Relaxed surfaces of RbK2VO4 (Pnma)

Miller indices refer to the conventional cell with roughly a = 8.0 Å, b = 8.8 Å, c = 8.2 Å. A slab's termination, or an adsorbate's site, needn't be the most stable one. Unless it was free, the lattice is the bulk crystal's, which may come from another functional.

A (111) slab (24 K, 48 O, 12 Rb and 12 V atoms), relaxed in r2SCAN with the first 44 atoms held:
96
Lattice="11.4362 0 0 5.567 10.4588 0 0 0 31.5146" pbc="T T F"
K 6.972 1.859 12.317
O 6.871 6.517 12.382
K 9.429 7.804 12.405
O 14.595 10.051 12.375
Rb 10.017 4.586 12.737
Rb 4.92 4.255 13.243
Rb 6.214 9.328 13.484
Rb 12.553 8.997 13.991
K 13.141 5.779 14.323
O 4.263 7.066 14.346
K 3.863 0.47 14.444
K 10.031 1.265 14.411
O 7.975 3.532 14.352
O 11.736 3.39 14.57
O 10.647 6.711 14.89
O 8.447 8.42 14.875
O 3.046 3.112 14.996
O 6.356 1.364 15.069
K 6.972 6.068 15.064
O 1.304 1.009 15.613
V 1.492 2.712 15.609
V 7.285 2.672 15.669
V 9.719 7.787 15.845
V 15.511 7.747 15.906
O 15.699 9.449 15.902
O 10.647 9.095 16.445
K 10.031 4.39 16.45
O 13.957 7.347 16.519
O 8.556 2.039 16.64
O 6.356 3.748 16.625
O 5.267 7.069 16.945
K 6.972 9.193 17.104
K 13.141 9.988 17.071
O 12.741 3.393 17.169
K 3.863 4.68 17.191
O 9.028 6.927 17.162
Rb 4.45 1.462 17.524
Rb 10.79 1.131 18.03
Rb 12.083 6.204 18.271
Rb 6.986 5.873 18.778
O 2.408 0.408 19.139
K 7.574 2.655 19.11
O 10.132 3.942 19.133
K 10.031 8.6 19.198
Rb 15.424 8.38 8.491
Rb 6.267 1.925 8.981
K 9.558 3.858 9.648
O 9.912 10.333 9.563
O 13.673 6.739 9.688
K 7.475 9 9.695
O 8.428 0.507 9.773
K 4.15 4.557 9.805
O 5.826 6.657 9.785
O 8.593 6.383 10.24
K 12.188 8.951 10.248
O 11.9 4.57 10.344
O 16.52 9.906 10.422
O 6.891 4.199 10.659
V 7.047 5.925 10.77
V 12.874 5.833 10.928
V 9.657 0.403 11.001
V 4.124 0.503 11.138
O 4.363 2.206 11.114
O 10.14 1.966 11.518
O 2.601 0.062 11.777
K 4.15 7.526 11.798
K 1.454 2.569 11.925
O 14.113 5.115 11.884
O 11.986 6.894 11.937
O 10.887 10.252 12.144
O 6.116 0.206 19.37
O 5.017 3.565 19.577
O 2.89 5.344 19.631
K 15.549 7.89 19.589
K 12.853 2.933 19.716
O 14.402 10.397 19.738
O 6.864 8.493 19.997
O 12.641 8.253 20.4
V 12.879 9.955 20.377
V 7.346 10.056 20.513
V 4.129 4.626 20.587
V 9.956 4.534 20.745
O 10.112 6.26 20.855
O 0.483 0.553 21.092
O 5.103 5.889 21.171
K 4.815 1.508 21.266
O 8.411 4.076 21.275
O 11.177 3.802 21.73
K 12.854 5.902 21.71
O 8.575 9.952 21.742
K 9.528 1.459 21.819
O 3.33 3.72 21.827
K 7.445 6.601 21.866
O 7.091 0.126 21.952
Rb 10.736 8.534 22.533
Rb 1.579 2.078 23.023

A (111) slab (24 K, 48 O, 12 Rb and 12 V atoms), relaxed in r2SCAN:
96
Lattice="11.4362 0 0 5.567 10.4588 0 0 0 30.0198" pbc="T T F"
Rb 6.221 9.314 8.207
O 4.282 7.127 8.697
K 13.278 5.527 8.77
Rb 12.572 9.015 8.805
K 9.953 1.548 8.92
O 8.004 3.473 8.944
K 3.939 0.588 9.037
O 11.815 3.323 9.026
O 8.529 8.343 9.114
K 6.816 5.832 9.431
O 10.944 6.848 9.461
O 3.092 3.062 9.616
O 6.422 1.205 9.67
O 1.339 0.894 10.044
V 1.514 2.62 10.087
O 15.49 9.519 10.107
V 7.281 2.604 10.205
V 9.743 7.797 10.214
V 15.479 7.801 10.245
K 10.03 4.422 10.718
O 13.96 7.306 10.871
O 10.492 9.187 10.904
O 8.579 2.022 11.185
O 6.343 3.678 11.167
O 5.294 7.24 11.288
O 8.995 6.903 11.478
K 3.887 4.695 11.597
K 7.16 9.166 11.618
O 12.674 3.275 11.652
K 13.146 10.033 11.682
Rb 4.472 1.522 12.087
Rb 10.814 1.112 12.497
Rb 12.066 6.142 12.641
Rb 7.006 5.863 13.162
O 10.076 4.026 13.539
O 2.461 0.386 13.648
K 7.589 2.662 13.601
K 15.335 7.806 13.69
K 10.045 8.588 13.668
O 6.161 0.258 13.904
O 2.896 5.298 14.057
O 5.116 3.614 14.175
K 12.851 2.939 14.296
O 6.415 8.659 14.306
O 14.481 10.425 14.251
O 12.757 8.311 14.857
V 7.298 9.984 14.942
V 12.942 10.013 14.903
V 4.138 4.685 15.077
V 9.93 4.657 15.117
O 10.115 6.358 15.163
K 4.455 1.272 15.724
O 5.021 6.011 15.713
O 0.753 0.597 15.845
O 8.391 4.244 15.769
O 8.54 9.372 15.963
O 11.144 3.953 16.116
K 7.537 6.864 16.33
K 9.716 1.549 16.419
O 3.409 3.825 16.372
K 12.828 6.081 16.352
O 7.229 0.184 16.481
Rb 15.867 8.806 16.858
Rb 10.807 8.528 17.378
Rb 6.492 3.099 17.523
Rb 12.834 2.689 17.933
K 9.726 4.636 18.338
O 4.631 0.936 18.368
K 4.276 5.503 18.402
K 7.549 9.975 18.423
O 13.878 7.767 18.542
O 6.142 7.43 18.732
O 8.726 2.189 18.834
O 10.963 0.532 18.853
O 12.38 5.482 19.116
O 8.913 7.363 19.148
K 12.842 10.247 19.302
V 10.024 1.607 19.815
V 7.393 6.868 19.775
V 13.129 6.872 19.805
V 4.355 1.591 19.933
O 7.382 5.15 19.913
O 4.53 3.316 19.975
O 10.883 3.006 20.35
O 2.777 1.149 20.404
O 11.928 7.822 20.558
K 16.056 8.837 20.588
O 14.344 6.326 20.905
O 5.49 0.888 20.994
K 1.93 3.622 20.983
O 9.301 0.737 21.076
K 7.352 2.663 21.1
Rb 10.301 5.655 21.215
K 9.595 9.143 21.25
O 7.154 7.543 21.323
Rb 5.215 5.356 21.813

A (011) slab (16 K, 32 O, 8 Rb and 8 V atoms), relaxed in r2SCAN with the first 28 atoms held:
64
Lattice="7.979 0 0 0 11.9931 0 0 0 27.4986" pbc="T T F"
O 5.381 0.158 11.621
O 6.587 6.154 11.621
K 7.656 1.88 11.866
K 4.312 7.877 11.866
K 3.667 2.191 12.199
V 5.787 4.762 12.216
K 0.323 8.188 12.199
V 6.182 10.758 12.216
Rb 1.372 5.093 12.57
Rb 2.618 11.09 12.57
O 4.179 5.173 12.656
O 7.79 11.17 12.656
O 6.587 4.076 13.565
O 5.381 10.072 13.565
O 1.392 2.321 13.933
O 2.598 8.317 13.933
O 3.801 1.223 14.843
O 0.189 7.22 14.843
Rb 6.607 1.303 14.928
Rb 5.361 7.299 14.928
V 2.192 1.634 15.283
K 4.312 4.205 15.3
V 1.798 7.631 15.283
K 7.656 10.202 15.3
K 0.323 4.516 15.633
K 3.667 10.513 15.633
O 1.392 0.242 15.878
O 2.598 6.239 15.878
O 2.845 2.696 8.209
O 1.144 8.692 8.209
Rb 5.349 1.64 9.019
O 0.23 1.659 8.956
Rb 6.619 7.637 9.019
O 3.759 7.656 8.956
V 1.864 1.998 9.391
K 7.829 4.488 9.437
V 2.125 7.995 9.391
K 4.14 10.484 9.437
K 3.492 4.942 9.555
K 0.498 10.938 9.555
O 2.624 0.58 10.021
O 1.365 6.577 10.021
O 1.767 3.179 10.656
O 2.222 9.175 10.656
O 5.739 3.623 10.907
O 6.23 9.62 10.907
O 2.24 2.773 16.592
O 1.749 8.77 16.592
O 6.212 3.218 16.842
O 5.757 9.214 16.842
O 5.355 5.816 17.478
O 6.614 11.813 17.478
K 4.487 1.455 17.944
K 7.481 7.451 17.944
K 0.15 1.909 18.062
V 6.115 4.398 18.108
K 3.839 7.905 18.062
V 5.854 10.395 18.108
O 7.749 4.737 18.542
Rb 2.63 4.756 18.48
O 4.22 10.734 18.542
Rb 1.36 10.753 18.48
O 5.134 3.701 19.29
O 6.835 9.697 19.29

A (101) slab (16 K, 32 O, 8 Rb and 8 V atoms), relaxed in r2SCAN with the first 26 atoms held:
64
Lattice="8.7586 0 0 0 11.4362 0 0 0 26.5822" pbc="T T F"
K 0.324 1.405 11.472
K 4.055 1.405 11.472
V 2.19 9.944 11.685
V 2.19 4.152 11.757
K 4.703 7.574 11.934
K 8.435 7.574 11.934
O 0.767 5.08 11.969
O 3.613 5.08 11.969
Rb 6.569 10.79 12.006
Rb 6.569 4.45 12.611
O 0.767 10.132 12.619
O 3.613 10.132 12.619
O 2.19 2.88 12.916
O 6.569 8.556 13.666
O 5.146 1.304 13.964
O 7.992 1.304 13.964
Rb 2.19 6.986 13.971
Rb 2.19 0.647 14.576
K 0.324 3.863 14.648
K 4.055 3.863 14.648
O 5.146 6.356 14.613
O 7.992 6.356 14.613
V 6.569 7.285 14.825
V 6.569 1.492 14.898
K 4.703 10.031 15.11
K 8.435 10.031 15.11
O 6.569 2.979 8.067
Rb 2.19 1.446 8.353
O 5.076 7.136 8.47
O 8.061 7.136 8.47
O 5.098 0.777 9.037
O 8.04 0.777 9.037
Rb 2.19 6.558 9.05
K 4.404 9.775 9.011
K 8.734 9.775 9.011
V 6.569 1.686 9.144
V 6.569 7.277 9.303
K 4.821 4.42 9.423
K 8.317 4.42 9.423
O 2.19 3.527 10.133
O 6.569 8.797 10.121
O 2.19 11.095 10.401
O 6.569 6.071 10.523
O 6.569 2.41 10.724
O 2.19 8.373 10.979
O 6.569 3.063 15.603
O 2.19 9.026 15.858
O 2.19 5.365 16.059
O 6.569 0.342 16.181
O 6.569 7.91 16.449
O 2.19 2.639 16.462
K 0.442 7.016 17.159
K 3.937 7.016 17.159
V 2.19 4.16 17.279
V 2.19 9.75 17.439
Rb 6.569 4.878 17.533
O 0.719 10.659 17.546
O 3.66 10.659 17.546
K 0.024 1.661 17.571
K 4.355 1.661 17.571
O 0.697 4.3 18.112
O 3.682 4.3 18.112
Rb 6.569 9.99 18.229
O 2.19 8.457 18.516

A (001) slab (16 K, 32 O, 8 Rb and 8 V atoms), relaxed in r2SCAN:
64
Lattice="7.979 0 0 0 8.7586 0 0 0 31.83" pbc="T T F"
O 5.47 6.569 7.963
K 3.731 4.564 8.121
K 3.731 8.574 8.121
O 3.902 2.19 9.241
O 1.496 0.757 9.323
Rb 6.807 2.19 9.339
O 1.496 3.622 9.323
V 5.59 6.569 9.667
V 2.275 2.19 9.84
Rb 0.995 6.569 9.916
O 6.376 5.155 10.248
O 3.943 6.569 10.213
O 6.376 7.983 10.248
K 4.327 0.32 11.649
O 2.297 2.19 11.554
K 4.327 4.06 11.649
K 0.364 0.292 12.035
K 0.364 4.087 12.035
O 6.319 2.19 12.089
O 0.244 6.569 13.262
Rb 5.414 6.569 13.415
O 2.648 5.141 13.463
O 2.648 7.997 13.463
V 6.241 2.19 13.807
V 1.831 6.569 13.93
O 5.433 0.768 14.318
Rb 2.656 2.19 14.324
O 5.433 3.611 14.318
O 7.841 2.19 14.431
O 1.72 6.569 15.647
K 7.682 4.703 15.701
K 7.682 8.435 15.701
K 3.693 4.703 16.129
K 3.693 8.435 16.129
O 5.709 6.569 16.183
O 3.851 2.19 17.399
O 1.443 0.768 17.512
Rb 6.645 2.19 17.506
O 1.443 3.611 17.512
V 5.821 6.569 17.9
V 2.251 2.19 18.023
O 6.638 5.141 18.367
Rb 1.425 6.569 18.415
O 6.638 7.997 18.367
O 4.234 6.569 18.568
O 2.33 2.19 19.741
K 4.354 0.292 19.795
K 4.354 4.087 19.795
K 0.338 0.32 20.181
K 0.338 4.06 20.181
O 6.287 2.19 20.276
O 2.387 5.155 21.582
O 7.933 6.569 21.617
O 2.387 7.983 21.582
Rb 4.985 6.569 21.914
V 6.265 2.19 21.99
V 1.6 6.569 22.163
O 5.485 0.757 22.507
Rb 2.818 2.19 22.491
O 5.485 3.622 22.507
O 7.891 2.19 22.589
K 7.72 4.564 23.709
K 7.72 8.574 23.709
O 1.481 6.569 23.867
